Relaxed structures: Pmmn TaNi3(010) on I-4m2 KGa3(112)

4 cells of TaNi3(010) on 1 of KGa3(112), with [100] along [11-1]; the film is strained by +1.6% and −2.7% in the plane and +0.8% along its normal. The learned potential PET-MAD placed the film on the substrate, for up to three pairs of terminations. DFT then relaxed up to 6 Å on each side of the interface, with the rest of the substrate held and the rest of the film rigid, and the same atoms of each slab alone.

The interface (54 Ga, 18 K, 60 Ni and 20 Ta atoms), relaxed in r2SCAN+rVV10:
152
Lattice="8.5341 0 0 0 8.7393 0 0 0 48" pbc="T T F"
Ga 2.956 5.056 6.807
K 3.104 1.651 7.336
Ga 1.631 7.281 7.377
Ga 0.594 4.917 7.892
K 5.923 4.332 8.256
Ga 3.983 7.158 8.264
Ga 5.933 8.63 8.611
Ga 8.096 7.513 8.761
K 0.111 2.156 9.598
Ga 2.682 5.317 9.566
Ga 1.935 7.783 10.049
Ga 0.244 5.705 10.363
Ga 5.174 1.273 10.509
Ga 3.613 3.447 11.024
Ga 2.808 0.905 11.503
K 5.412 6.442 11.466
Ga 6.074 2.987 12.016
K 8.119 0 12.354
Ga 8.119 4.37 12.354
Ga 1.614 3.032 12.702
Ga 4.866 0.9 13.245
K 2.297 6.554 13.281
Ga 4.153 3.47 13.67
Ga 2.481 1.338 14.157
Ga 7.459 5.708 14.305
Ga 5.787 7.84 14.791
K 7.644 2.185 15.18
Ga 5.075 5.269 15.216
Ga 8.327 7.401 15.759
Ga 1.822 0 16.107
K 1.822 4.37 16.107
Ga 3.852 7.401 16.455
K 4.534 2.185 17.034
Ga 7.103 5.269 16.999
Ga 6.391 7.84 17.423
Ga 4.719 5.708 17.91
Ga 1.163 1.338 18.058
Ga 8.025 3.47 18.544
K 1.347 6.554 18.934
Ga 7.312 0.9 18.969
Ga 2.03 3.032 19.513
K 4.059 0 19.861
Ga 4.059 4.37 19.861
Ga 6.089 3.032 20.209
Ga 0.806 0.9 20.752
K 6.771 6.554 20.788
Ga 0.094 3.47 21.177
Ga 6.956 1.338 21.663
Ga 3.4 5.708 21.811
Ga 1.728 7.84 22.298
K 3.585 2.185 22.687
Ga 1.016 5.269 22.723
Ga 4.267 7.401 23.266
K 6.315 4.208 23.601
Ga 6.307 0.146 23.785
Ga 8.299 7.326 23.905
Ga 2.963 5.136 24.497
Ga 2.254 7.864 24.817
K 0.607 2.228 25.273
Ga 0.583 5.511 25.463
Ga 5.855 1.607 25.978
K 5.535 6.513 26.056
Ga 4.14 3.544 26.278
Ga 3.416 0.841 26.474
K 7.83 7.887 26.968
K 2.747 6.554 27.548
Ga 7.029 2.206 28.272
Ga 2.753 2.462 28.312
Ga 5.019 0.352 28.58
Ga 4.929 4.646 28.622
Ga 0.313 5.017 28.7
Ga 0.878 0.65 28.898
Ni 0.628 2.827 29.736
Ni 5.019 6.961 29.741
Ni 4.89 2.571 29.804
Ni 6.952 4.102 29.813
Ni 2.941 8.574 29.826
Ni 7.124 8.59 29.819
Ni 2.754 4.195 29.896
Ni 0.726 7.147 29.853
Ta 7.099 6.357 31.044
Ni 4.993 0.393 31.074
Ta 2.804 1.988 31.13
Ta 7.075 1.956 31.121
Ni 4.928 4.814 31.061
Ni 0.688 4.903 31.085
Ta 2.849 6.387 31.122
Ni 0.693 0.457 31.18
Ni 0.672 2.771 32.333
Ni 4.952 2.737 32.352
Ni 2.82 4.184 32.398
Ni 7.076 4.184 32.351
Ni 0.692 7.117 32.391
Ni 4.979 7.096 32.362
Ni 2.841 8.545 32.397
Ni 7.109 8.513 32.395
Ta 4.972 0.593 33.616
Ni 2.831 2.066 33.636
Ni 7.091 2.066 33.63
Ta 0.688 4.968 33.629
Ta 4.959 4.953 33.622
Ni 2.836 6.435 33.634
Ni 7.089 6.419 33.62
Ta 0.696 0.616 33.652
Ni 4.96 2.75 34.91
Ni 0.692 2.764 34.908
Ni 2.827 4.168 34.901
Ni 7.091 4.166 34.891
Ni 0.695 7.124 34.92
Ni 4.964 7.119 34.91
Ni 2.833 8.538 34.893
Ni 7.095 8.532 34.896
Ni 0.693 0.489 36.174
Ni 4.96 0.489 36.174
Ta 2.827 1.954 36.172
Ta 7.094 1.954 36.172
Ni 0.693 4.859 36.174
Ni 4.96 4.859 36.174
Ta 2.827 6.323 36.172
Ta 7.094 6.323 36.172
Ni 0.693 2.753 37.44
Ni 4.96 2.753 37.44
Ni 2.826 4.161 37.439
Ni 7.093 4.161 37.439
Ni 0.693 7.122 37.44
Ni 4.96 7.122 37.44
Ni 2.826 8.53 37.439
Ni 7.093 8.53 37.439
Ta 0.687 0.598 38.741
Ta 4.954 0.598 38.741
Ni 2.822 2.052 38.716
Ni 7.09 2.052 38.716
Ta 0.687 4.967 38.741
Ta 4.954 4.967 38.741
Ni 2.822 6.422 38.716
Ni 7.09 6.422 38.716
Ni 0.689 2.772 40.024
Ni 4.956 2.772 40.024
Ni 2.823 4.144 39.991
Ni 7.09 4.144 39.991
Ni 0.689 7.142 40.024
Ni 4.956 7.142 40.024
Ni 2.823 8.514 39.991
Ni 7.09 8.514 39.991
Ta 2.825 1.903 41.105
Ta 7.092 1.903 41.105
Ta 2.825 6.273 41.105
Ta 7.092 6.273 41.105
Ni 0.69 0.526 41.217
Ni 4.957 0.526 41.217
Ni 0.69 4.896 41.217
Ni 4.957 4.896 41.217

The slab of I-4m2 KGa3(112) alone (54 Ga and 18 K atoms), relaxed in r2SCAN+rVV10:
72
Lattice="8.5341 0 0 0 8.7393 0 0 0 35.84" pbc="T T F"
Ga 2.956 5.056 6.723
K 3.104 1.651 7.252
Ga 1.631 7.281 7.293
Ga 0.594 4.917 7.808
K 5.923 4.332 8.172
Ga 3.983 7.158 8.179
Ga 5.933 8.63 8.527
Ga 8.096 7.513 8.677
K 0.111 2.156 9.514
Ga 2.682 5.317 9.482
Ga 1.935 7.783 9.964
Ga 0.244 5.705 10.278
Ga 5.174 1.273 10.425
Ga 3.613 3.447 10.939
Ga 2.808 0.905 11.418
K 5.412 6.442 11.382
Ga 6.074 2.987 11.932
K 8.119 0 12.27
Ga 8.119 4.37 12.27
Ga 1.614 3.032 12.617
Ga 4.866 0.9 13.161
K 2.297 6.554 13.197
Ga 4.153 3.47 13.586
Ga 2.481 1.338 14.072
Ga 7.459 5.708 14.22
Ga 5.787 7.84 14.707
K 7.644 2.185 15.096
Ga 5.075 5.269 15.132
Ga 8.327 7.401 15.675
Ga 1.822 0 16.023
K 1.822 4.37 16.023
Ga 3.852 7.401 16.371
Ga 7.103 5.269 16.915
K 4.534 2.185 16.95
Ga 6.391 7.84 17.339
Ga 4.719 5.708 17.826
Ga 1.163 1.338 17.974
Ga 8.025 3.47 18.46
K 1.347 6.554 18.849
Ga 7.312 0.9 18.885
Ga 2.03 3.032 19.429
K 4.059 0 19.776
Ga 4.059 4.37 19.776
Ga 6.089 3.032 20.124
Ga 0.806 0.9 20.668
K 6.771 6.554 20.703
Ga 0.094 3.47 21.093
Ga 6.956 1.338 21.579
Ga 3.4 5.708 21.727
Ga 1.728 7.84 22.214
K 3.585 2.185 22.603
Ga 1.016 5.269 22.639
Ga 4.267 7.401 23.182
K 6.34 4.305 23.562
Ga 6.328 8.725 23.557
Ga 8.356 7.312 23.922
Ga 3.06 5.234 24.372
K 0.46 2.037 24.466
Ga 2.273 7.778 24.832
Ga 0.663 5.448 25.354
Ga 5.609 1.329 25.534
Ga 3.915 3.368 25.836
Ga 3.144 0.907 26.332
K 5.767 6.488 26.289
Ga 6.379 3.094 27.187
Ga 8.462 4.327 27.426
Ga 1.877 2.813 27.686
K 8.428 8.68 27.719
Ga 5.134 0.579 28.009
Ga 4.266 2.999 28.5
K 2.74 6.073 28.796
Ga 2.804 0.779 29.152

The strained slab of Pmmn TaNi3(010) alone (60 Ni and 20 Ta atoms), relaxed in r2SCAN+rVV10:
80
Lattice="8.5341 0 0 0 8.7393 0 0 0 25.6" pbc="T T F"
Ni 2.837 4.135 7.134
Ni 7.104 4.135 7.134
Ni 2.837 8.505 7.134
Ni 7.104 8.505 7.134
Ni 0.704 2.74 7.186
Ni 4.971 2.74 7.186
Ni 0.704 7.11 7.186
Ni 4.971 7.11 7.186
Ni 0.704 0.485 8.214
Ni 4.971 0.485 8.214
Ni 0.704 4.855 8.214
Ni 4.971 4.855 8.214
Ta 2.838 1.945 8.345
Ta 7.105 1.945 8.345
Ta 2.838 6.315 8.345
Ta 7.105 6.315 8.345
Ni 0.704 2.761 9.616
Ni 4.971 2.761 9.616
Ni 2.838 4.155 9.619
Ni 7.105 4.155 9.619
Ni 0.704 7.131 9.616
Ni 4.971 7.131 9.616
Ni 2.838 8.525 9.619
Ni 7.105 8.525 9.619
Ta 0.704 0.605 10.834
Ta 4.971 0.605 10.834
Ta 0.704 4.974 10.834
Ta 4.971 4.974 10.834
Ni 2.838 2.057 10.855
Ni 7.105 2.057 10.855
Ni 2.838 6.427 10.855
Ni 7.105 6.427 10.855
Ni 0.705 2.756 12.129
Ni 4.972 2.756 12.129
Ni 2.838 4.162 12.11
Ni 7.105 4.162 12.11
Ni 0.705 7.126 12.129
Ni 4.972 7.126 12.129
Ni 2.838 8.532 12.11
Ni 7.105 8.532 12.11
Ni 0.705 0.49 13.391
Ni 4.972 0.49 13.391
Ta 2.838 1.954 13.39
Ta 7.105 1.954 13.39
Ni 0.705 4.859 13.391
Ni 4.972 4.859 13.391
Ta 2.838 6.324 13.39
Ta 7.105 6.324 13.39
Ni 0.705 2.753 14.657
Ni 4.972 2.753 14.657
Ni 2.837 4.161 14.657
Ni 7.104 4.161 14.657
Ni 0.705 7.123 14.657
Ni 4.972 7.123 14.657
Ni 2.837 8.531 14.657
Ni 7.104 8.531 14.657
Ni 2.834 2.052 15.934
Ni 7.101 2.052 15.934
Ni 2.834 6.422 15.934
Ni 7.101 6.422 15.934
Ta 0.698 0.598 15.959
Ta 4.965 0.598 15.959
Ta 0.698 4.968 15.959
Ta 4.965 4.968 15.959
Ni 0.7 2.773 17.241
Ni 4.968 2.773 17.241
Ni 2.834 4.145 17.209
Ni 7.101 4.145 17.209
Ni 0.7 7.142 17.241
Ni 4.968 7.142 17.241
Ni 2.834 8.514 17.209
Ni 7.101 8.514 17.209
Ta 2.836 1.904 18.323
Ta 7.103 1.904 18.323
Ta 2.836 6.274 18.323
Ta 7.103 6.274 18.323
Ni 0.701 0.526 18.435
Ni 4.968 0.526 18.435
Ni 0.701 4.896 18.435
Ni 4.968 4.896 18.435

The interface (54 Ga, 18 K, 60 Ni and 20 Ta atoms), relaxed in r2SCAN+rVV10:
152
Lattice="8.5341 0 0 0 8.7393 0 0 0 48" pbc="T T F"
Ga 2.956 5.056 6.536
K 3.104 1.651 7.065
Ga 1.631 7.281 7.106
Ga 0.594 4.917 7.621
K 5.923 4.332 7.985
Ga 3.983 7.158 7.993
Ga 5.933 8.63 8.34
Ga 8.096 7.513 8.491
K 0.111 2.156 9.328
Ga 2.682 5.317 9.296
Ga 1.935 7.783 9.778
Ga 0.244 5.705 10.092
Ga 5.174 1.273 10.238
Ga 3.613 3.447 10.753
Ga 2.808 0.905 11.232
K 5.412 6.442 11.195
Ga 6.074 2.987 11.745
K 8.119 0 12.083
Ga 8.119 4.37 12.083
Ga 1.614 3.032 12.431
Ga 4.866 0.9 12.974
K 2.297 6.554 13.01
Ga 4.153 3.47 13.399
Ga 2.481 1.338 13.886
Ga 7.459 5.708 14.034
Ga 5.787 7.84 14.52
K 7.644 2.185 14.909
Ga 5.075 5.269 14.945
Ga 8.327 7.401 15.489
Ga 1.822 0 15.836
K 1.822 4.37 15.836
Ga 3.852 7.401 16.184
Ga 7.103 5.269 16.728
K 4.534 2.185 16.763
Ga 6.391 7.84 17.152
Ga 4.719 5.708 17.639
Ga 1.163 1.338 17.787
Ga 8.025 3.47 18.274
Ga 7.312 0.9 18.698
K 1.347 6.554 18.663
Ga 2.03 3.032 19.242
K 4.059 0 19.59
Ga 4.059 4.37 19.59
Ga 6.089 3.032 19.938
Ga 0.806 0.9 20.481
K 6.771 6.554 20.517
Ga 0.094 3.47 20.906
Ga 6.956 1.338 21.393
Ga 3.4 5.708 21.541
Ga 1.728 7.84 22.027
K 3.585 2.185 22.416
Ga 1.016 5.269 22.452
Ga 4.267 7.401 22.995
K 6.277 4.276 23.339
Ga 6.315 0.087 23.431
Ga 8.333 7.33 23.699
Ga 3.002 5.193 24.234
K 0.484 2.19 24.474
Ga 2.299 7.84 24.577
Ga 0.561 5.514 25.234
Ga 5.703 1.442 25.55
K 5.868 6.669 25.793
Ga 4.158 3.506 25.926
Ga 3.209 0.878 26.227
K 8.507 8.525 26.958
K 2.771 6.262 27.381
Ga 2.272 3.008 27.508
Ga 6.865 2.413 27.635
Ga 8.401 4.722 27.842
Ga 5.147 0.275 27.983
Ga 5.477 4.64 28.115
Ga 2.52 0.926 28.913
Ni 4.585 2.516 28.999
Ni 0.458 2.562 28.982
Ni 4.97 6.822 29.114
Ni 0.322 6.652 29.283
Ni 0.421 0.3 30.17
Ni 4.611 0.272 30.28
Ta 6.789 3.158 30.264
Ni 0.384 4.631 30.326
Ni 4.604 4.713 30.307
Ta 2.523 3.289 30.384
Ta 6.844 7.654 30.362
Ta 2.494 7.496 30.455
Ni 0.385 2.39 31.529
Ni 4.671 2.409 31.546
Ni 2.535 1.01 31.577
Ni 6.807 1.019 31.598
Ni 6.791 5.381 31.558
Ni 4.672 6.779 31.583
Ni 2.52 5.379 31.668
Ni 0.384 6.748 31.665
Ta 0.396 0.199 32.802
Ta 4.674 0.208 32.838
Ni 6.786 3.116 32.828
Ta 0.376 4.531 32.844
Ta 4.67 4.564 32.839
Ni 2.53 3.098 32.861
Ni 2.54 7.488 32.877
Ni 6.789 7.482 32.851
Ni 2.525 1 34.108
Ni 6.8 1 34.12
Ni 0.385 2.392 34.114
Ni 4.665 2.408 34.121
Ni 2.528 5.364 34.135
Ni 6.794 5.372 34.11
Ni 0.398 6.784 34.135
Ni 4.661 6.783 34.126
Ni 0.395 0.303 35.394
Ni 4.662 0.303 35.394
Ta 2.529 3.208 35.392
Ta 6.796 3.208 35.392
Ni 0.395 4.673 35.394
Ni 4.662 4.673 35.394
Ta 2.529 7.578 35.392
Ta 6.796 7.578 35.392
Ni 2.528 0.998 36.661
Ni 6.795 0.998 36.661
Ni 0.394 2.408 36.654
Ni 4.661 2.408 36.654
Ni 2.528 5.367 36.661
Ni 6.795 5.367 36.661
Ni 0.394 6.777 36.654
Ni 4.661 6.777 36.654
Ta 0.394 0.189 37.948
Ta 4.661 0.189 37.948
Ni 2.527 3.11 37.941
Ni 6.794 3.11 37.941
Ta 0.394 4.559 37.948
Ta 4.661 4.559 37.948
Ni 2.527 7.479 37.941
Ni 6.794 7.479 37.941
Ni 0.395 2.365 39.148
Ni 4.662 2.365 39.148
Ni 0.395 6.735 39.148
Ni 4.662 6.735 39.148
Ni 2.528 1.011 39.213
Ni 6.795 1.011 39.213
Ni 2.528 5.381 39.213
Ni 6.795 5.381 39.213
Ta 2.527 3.243 40.409
Ta 6.794 3.243 40.409
Ta 2.527 7.612 40.409
Ta 6.794 7.612 40.409
Ni 0.393 0.246 40.504
Ni 4.66 0.246 40.504
Ni 0.393 4.616 40.504
Ni 4.66 4.616 40.504
Ni 0.395 2.359 41.483
Ni 4.662 2.359 41.483
Ni 0.395 6.729 41.483
Ni 4.662 6.729 41.483

The strained slab of Pmmn TaNi3(010) alone (60 Ni and 20 Ta atoms), relaxed in r2SCAN+rVV10:
80
Lattice="8.5341 0 0 0 8.7393 0 0 0 25.6" pbc="T T F"
Ni 0.408 2.375 6.702
Ni 4.675 2.375 6.702
Ni 0.408 6.744 6.702
Ni 4.675 6.744 6.702
Ni 0.408 0.256 7.666
Ni 4.675 0.256 7.666
Ni 0.408 4.626 7.666
Ni 4.675 4.626 7.666
Ta 2.542 3.263 7.792
Ta 6.809 3.263 7.792
Ta 2.542 7.633 7.792
Ta 6.809 7.633 7.792
Ni 2.542 1.022 8.975
Ni 6.809 1.022 8.975
Ni 0.408 2.365 9.037
Ni 4.675 2.365 9.037
Ni 2.542 5.391 8.975
Ni 6.809 5.391 8.975
Ni 0.408 6.735 9.037
Ni 4.675 6.735 9.037
Ta 0.408 0.182 10.239
Ta 4.675 0.182 10.239
Ta 0.408 4.552 10.239
Ta 4.675 4.552 10.239
Ni 2.542 3.116 10.25
Ni 6.809 3.116 10.25
Ni 2.542 7.486 10.25
Ni 6.809 7.486 10.25
Ni 2.542 1.004 11.521
Ni 6.809 1.004 11.521
Ni 0.408 2.406 11.536
Ni 4.675 2.406 11.536
Ni 2.542 5.374 11.521
Ni 6.809 5.374 11.521
Ni 0.408 6.775 11.536
Ni 4.675 6.775 11.536
Ni 0.408 0.305 12.8
Ni 4.675 0.305 12.8
Ta 2.542 3.21 12.799
Ta 6.809 3.21 12.799
Ni 0.408 4.675 12.8
Ni 4.675 4.675 12.8
Ta 2.542 7.58 12.799
Ta 6.809 7.58 12.799
Ni 2.541 1 14.067
Ni 6.808 1 14.067
Ni 0.407 2.41 14.06
Ni 4.674 2.41 14.06
Ni 2.541 5.369 14.067
Ni 6.808 5.369 14.067
Ni 0.407 6.779 14.06
Ni 4.674 6.779 14.06
Ni 2.54 3.112 15.348
Ni 6.807 3.112 15.348
Ni 2.54 7.481 15.348
Ni 6.807 7.481 15.348
Ta 0.407 0.191 15.355
Ta 4.674 0.191 15.355
Ta 0.407 4.561 15.355
Ta 4.674 4.561 15.355
Ni 2.542 1.014 16.619
Ni 6.809 1.014 16.619
Ni 0.408 2.367 16.555
Ni 4.675 2.367 16.555
Ni 2.542 5.383 16.619
Ni 6.809 5.383 16.619
Ni 0.408 6.737 16.555
Ni 4.675 6.737 16.555
Ta 2.54 3.245 17.816
Ta 6.807 3.245 17.816
Ta 2.54 7.614 17.816
Ta 6.807 7.614 17.816
Ni 0.406 0.248 17.91
Ni 4.673 0.248 17.91
Ni 0.406 4.618 17.91
Ni 4.673 4.618 17.91
Ni 0.408 2.361 18.889
Ni 4.675 2.361 18.889
Ni 0.408 6.731 18.889
Ni 4.675 6.731 18.889

The interface (54 Ga, 18 K, 60 Ni and 20 Ta atoms), relaxed in r2SCAN+rVV10:
152
Lattice="8.5341 0 0 0 8.7393 0 0 0 48" pbc="T T F"
Ga 2.956 5.056 6.711
K 3.104 1.651 7.24
Ga 1.631 7.281 7.281
Ga 0.594 4.917 7.796
K 5.923 4.332 8.16
Ga 3.983 7.158 8.168
Ga 5.933 8.63 8.515
Ga 8.096 7.513 8.665
K 0.111 2.156 9.502
Ga 2.682 5.317 9.47
Ga 1.935 7.783 9.952
Ga 0.244 5.705 10.267
Ga 5.174 1.273 10.413
Ga 3.613 3.447 10.928
Ga 2.808 0.905 11.406
K 5.412 6.442 11.37
Ga 6.074 2.987 11.92
K 8.119 0 12.258
Ga 8.119 4.37 12.258
Ga 1.614 3.032 12.606
Ga 4.866 0.9 13.149
K 2.297 6.554 13.185
Ga 4.153 3.47 13.574
Ga 2.481 1.338 14.06
Ga 7.459 5.708 14.208
Ga 5.787 7.84 14.695
K 7.644 2.185 15.084
Ga 5.075 5.269 15.12
Ga 8.327 7.401 15.663
Ga 1.822 0 16.011
K 1.822 4.37 16.011
Ga 3.852 7.401 16.359
K 4.534 2.185 16.938
Ga 7.103 5.269 16.903
Ga 6.391 7.84 17.327
Ga 4.719 5.708 17.814
Ga 1.163 1.338 17.962
Ga 8.025 3.47 18.448
K 1.347 6.554 18.838
Ga 7.312 0.9 18.873
Ga 2.03 3.032 19.417
K 4.059 0 19.765
Ga 4.059 4.37 19.765
Ga 6.089 3.032 20.112
Ga 0.806 0.9 20.656
K 6.771 6.554 20.692
Ga 0.094 3.47 21.081
Ga 6.956 1.338 21.567
Ga 3.4 5.708 21.715
Ga 1.728 7.84 22.202
K 3.585 2.185 22.591
Ga 1.016 5.269 22.627
Ga 4.267 7.401 23.17
K 6.253 4.323 23.471
Ga 6.305 0.069 23.63
Ga 8.311 7.314 23.907
Ga 2.997 5.215 24.382
K 0.453 2.14 24.538
Ga 2.254 7.876 24.722
Ga 0.546 5.443 25.386
Ga 5.717 1.433 25.712
Ga 4.052 3.461 26.011
Ga 3.321 0.823 26.34
K 5.952 6.468 26.257
K 8.498 8.526 27.215
K 2.745 6.382 27.427
Ga 2.026 3.104 27.559
Ga 6.54 2.358 27.908
Ga 0.042 4.647 28.13
Ga 5.036 0.03 28.485
Ga 4.758 4.316 28.499
Ga 2.647 1.072 28.846
Ni 6.957 3.77 29.793
Ni 2.75 3.587 29.877
Ni 6.939 8.006 29.947
Ta 0.482 2.328 29.998
Ni 2.745 7.842 30.018
Ta 0.526 6.525 30.115
Ta 4.934 6.508 30.084
Ta 4.888 2.182 30.181
Ni 0.559 0.011 31.158
Ni 7.002 1.386 31.227
Ni 2.724 5.706 31.226
Ni 2.676 1.345 31.261
Ni 0.596 4.344 31.271
Ni 4.864 4.342 31.284
Ni 6.998 5.737 31.294
Ni 4.839 8.701 31.302
Ni 0.587 2.083 32.507
Ta 2.715 3.524 32.511
Ta 6.995 3.529 32.5
Ni 0.589 6.46 32.545
Ta 2.699 7.883 32.516
Ta 6.998 7.928 32.485
Ni 4.846 2.052 32.585
Ni 4.851 6.438 32.556
Ni 2.714 1.368 33.806
Ni 6.984 1.379 33.81
Ni 0.582 4.337 33.795
Ni 4.857 4.321 33.796
Ni 2.725 5.734 33.811
Ni 6.984 5.754 33.809
Ni 0.579 8.711 33.774
Ni 4.849 8.691 33.811
Ta 0.582 2.178 35.062
Ta 4.851 2.177 35.088
Ni 2.718 3.633 35.067
Ni 6.981 3.639 35.066
Ta 4.852 6.539 35.08
Ta 0.587 6.551 35.073
Ni 2.715 7.999 35.07
Ni 6.987 8.008 35.064
Ni 2.716 1.374 36.334
Ni 6.983 1.374 36.334
Ni 0.583 4.33 36.349
Ni 4.85 4.33 36.349
Ni 2.716 5.744 36.334
Ni 6.983 5.744 36.334
Ni 0.583 8.699 36.349
Ni 4.85 8.699 36.349
Ni 0.582 2.07 37.603
Ni 4.849 2.07 37.603
Ta 2.716 3.533 37.627
Ta 6.983 3.533 37.627
Ni 0.582 6.439 37.603
Ni 4.849 6.439 37.603
Ta 2.716 7.903 37.627
Ta 6.983 7.903 37.627
Ni 2.717 1.375 38.845
Ni 6.984 1.375 38.845
Ni 0.584 4.324 38.836
Ni 4.851 4.324 38.836
Ni 2.717 5.745 38.845
Ni 6.984 5.745 38.845
Ni 0.584 8.694 38.836
Ni 4.851 8.694 38.836
Ta 0.585 2.165 40.117
Ta 4.852 2.165 40.117
Ta 0.585 6.535 40.117
Ta 4.852 6.535 40.117
Ni 2.715 3.65 40.208
Ni 6.982 3.65 40.208
Ni 2.715 8.019 40.208
Ni 6.982 8.019 40.208
Ni 2.715 1.399 41.282
Ni 6.982 1.399 41.282
Ni 0.578 4.353 41.305
Ni 4.845 4.353 41.305
Ni 2.715 5.768 41.282
Ni 6.982 5.768 41.282
Ni 0.578 8.723 41.305
Ni 4.845 8.723 41.305

The strained slab of Pmmn TaNi3(010) alone (60 Ni and 20 Ta atoms), relaxed in r2SCAN+rVV10:
80
Lattice="8.5341 0 0 0 8.7393 0 0 0 25.6" pbc="T T F"
Ni 2.709 3.59 7.123
Ni 6.976 3.59 7.123
Ni 2.709 7.96 7.123
Ni 6.976 7.96 7.123
Ta 0.576 2.233 7.285
Ta 4.843 2.233 7.285
Ta 0.576 6.603 7.285
Ta 4.843 6.603 7.285
Ni 2.709 1.34 8.339
Ni 6.976 1.34 8.339
Ni 2.709 5.709 8.339
Ni 6.976 5.709 8.339
Ni 0.576 4.348 8.405
Ni 4.843 4.348 8.405
Ni 0.576 8.717 8.405
Ni 4.843 8.718 8.405
Ta 2.709 3.51 9.61
Ta 6.976 3.51 9.61
Ta 2.709 7.88 9.61
Ta 6.976 7.88 9.61
Ni 0.576 2.063 9.662
Ni 4.843 2.063 9.662
Ni 0.576 6.433 9.662
Ni 4.843 6.433 9.662
Ni 2.709 1.352 10.931
Ni 6.977 1.352 10.931
Ni 0.576 4.322 10.936
Ni 4.843 4.322 10.936
Ni 2.709 5.722 10.931
Ni 6.977 5.721 10.931
Ni 0.576 8.692 10.936
Ni 4.843 8.692 10.936
Ta 0.576 2.161 12.209
Ta 4.843 2.161 12.209
Ni 2.71 3.617 12.191
Ni 6.977 3.617 12.191
Ta 0.576 6.531 12.209
Ta 4.843 6.531 12.209
Ni 2.71 7.987 12.191
Ni 6.977 7.986 12.191
Ni 2.71 1.359 13.465
Ni 6.978 1.359 13.465
Ni 0.577 4.314 13.48
Ni 4.844 4.314 13.48
Ni 2.71 5.728 13.465
Ni 6.978 5.728 13.465
Ni 0.577 8.683 13.48
Ni 4.844 8.683 13.48
Ni 0.576 2.054 14.734
Ni 4.843 2.054 14.734
Ni 0.576 6.423 14.734
Ni 4.843 6.423 14.734
Ta 2.71 3.517 14.758
Ta 6.977 3.517 14.758
Ta 2.71 7.887 14.758
Ta 6.977 7.887 14.758
Ni 2.712 1.359 15.976
Ni 6.979 1.359 15.976
Ni 0.578 4.308 15.967
Ni 4.845 4.308 15.967
Ni 2.712 5.729 15.976
Ni 6.979 5.729 15.976
Ni 0.578 8.678 15.967
Ni 4.845 8.678 15.967
Ta 0.579 2.149 17.248
Ta 4.846 2.149 17.248
Ta 0.579 6.519 17.248
Ta 4.846 6.519 17.248
Ni 2.709 3.634 17.338
Ni 6.976 3.634 17.338
Ni 2.709 8.004 17.338
Ni 6.976 8.004 17.338
Ni 2.709 1.383 18.412
Ni 6.976 1.383 18.412
Ni 0.573 4.337 18.435
Ni 4.84 4.337 18.435
Ni 2.709 5.752 18.412
Ni 6.976 5.752 18.412
Ni 0.573 8.707 18.435
Ni 4.84 8.707 18.435
